Relaxed structures: MgS/Si0.125Ge0.875 on GaAs(110)

Each layer is strained to the substrate's lattice, and an alloy is one quasirandom cell.

A superlattice of the two layers (Ge56Mg32S32Si8), relaxed in r2SCAN:
128
Lattice="7.9917 0 0 0 11.302 0 0 0 31.8112" pbc="T T T"
S 1.997 4.057 1.002
S 5.994 4.053 1.009
Mg 3.993 5.494 1.047
S 1.999 9.706 1.002
S 5.992 9.701 1.009
Mg 0.002 11.14 1.036
Mg 0.002 5.489 1.057
Mg 3.994 11.14 1.055
Mg 1.998 2.563 2.98
Mg 5.994 2.566 2.989
Mg 1.998 8.215 2.981
Mg 5.994 8.217 2.991
S 3.997 1.18 3.086
S 7.991 1.177 3.074
S 3.997 6.83 3.083
S 7.991 6.831 3.088
S 1.998 3.986 4.973
S 5.994 3.988 4.979
Mg 0.001 5.389 5.039
Mg 3.995 5.389 5.037
S 1.997 9.639 4.973
S 5.995 9.641 4.98
Mg 0.001 11.043 5.036
Mg 3.995 11.04 5.037
S 0.001 1.162 7.017
S 3.996 1.165 7.008
Mg 1.998 2.568 6.962
Mg 5.995 2.567 6.964
S 0.001 6.817 7.01
S 3.996 6.816 7.011
Mg 1.997 8.222 6.963
Mg 5.995 8.22 6.965
S 1.997 3.988 8.945
S 5.995 3.989 8.945
S 1.997 9.641 8.947
S 5.995 9.642 8.947
Mg 0.001 5.393 8.987
Mg 3.996 5.393 8.991
Mg 0.001 11.047 9.004
Mg 3.996 11.043 8.984
Mg 1.998 2.563 10.918
Mg 5.994 2.561 10.915
Mg 1.998 8.214 10.92
Mg 5.994 8.212 10.917
S 0.001 1.158 11.006
S 3.996 1.163 10.967
S 0.001 6.812 10.972
S 3.996 6.811 10.98
S 1.997 4 12.876
S 5.995 4 12.87
S 1.998 9.653 12.879
S 5.994 9.653 12.873
Mg 3.996 11.035 12.947
Mg 0 5.389 12.959
Mg 3.997 5.394 12.974
Mg 0 11.028 12.993
S 3.998 1.222 14.917
Mg 2.012 2.663 14.909
Mg 5.981 2.669 14.906
S 3.997 6.895 14.948
S 7.991 6.882 14.927
Mg 1.99 8.328 14.928
Mg 6.002 8.334 14.925
S -0.001 1.213 15.018
Ge 1.995 4.351 16.868
Ge 5.997 4.361 16.863
Ge 1.938 10.054 16.875
Ge 6.054 10.063 16.87
Ge 3.991 0.091 17.046
Si 0.005 0.169 17.041
Ge 0.006 5.754 17.047
Ge 3.991 5.749 17.061
Si 0.009 1.673 18.881
Ge 3.986 1.703 18.899
Ge 6.029 3.065 18.934
Ge 0.011 7.353 18.909
Ge 3.985 7.366 18.903
Ge 6 8.758 18.932
Ge 1.961 3.096 18.965
Ge 1.991 8.792 18.963
Ge 0.026 0.257 20.848
Ge 3.969 0.237 20.873
Si 1.991 4.492 20.917
Ge 6 4.489 20.916
Ge 0.028 5.884 20.878
Ge 3.968 5.883 20.871
Si 1.992 10.164 20.92
Ge 5.999 10.158 20.919
Ge 0.01 1.658 22.877
Ge 3.987 1.681 22.856
Ge 1.993 3.107 22.878
Ge 5.999 3.076 22.902
Ge 0.009 7.332 22.856
Ge 3.985 7.339 22.859
Ge 6.002 8.745 22.906
Ge 1.988 8.778 22.881
Si 0.005 0.295 24.868
Ge 3.991 0.269 24.851
Ge 1.994 4.5 24.891
Ge 5.998 4.5 24.892
Ge 0.005 5.922 24.851
Ge 3.991 5.916 24.851
Ge 1.965 10.189 24.893
Ge 6.027 10.188 24.893
Si 0.008 1.656 26.801
Ge 3.989 1.676 26.842
Ge 0.007 7.328 26.844
Ge 3.988 7.338 26.831
Ge 6.026 3.048 26.875
Ge 1.966 3.073 26.894
Ge 5.998 8.739 26.878
Ge 1.993 8.763 26.896
Ge 0.029 0.283 28.771
Ge 3.967 0.261 28.828
Si 1.992 4.518 28.835
Ge 6 4.517 28.848
Ge 0.029 5.91 28.828
Ge 3.967 5.903 28.805
Si 1.993 10.187 28.841
Ge 5.999 10.187 28.856
Ge 5.993 2.912 30.701
Ge 1.998 2.953 30.673
Ge 1.993 8.606 30.67
Ge 5.997 8.564 30.697
Ge 0.017 1.533 30.874
Ge 3.978 1.539 30.907
Ge 0.017 7.188 30.907
Ge 3.977 7.187 30.886
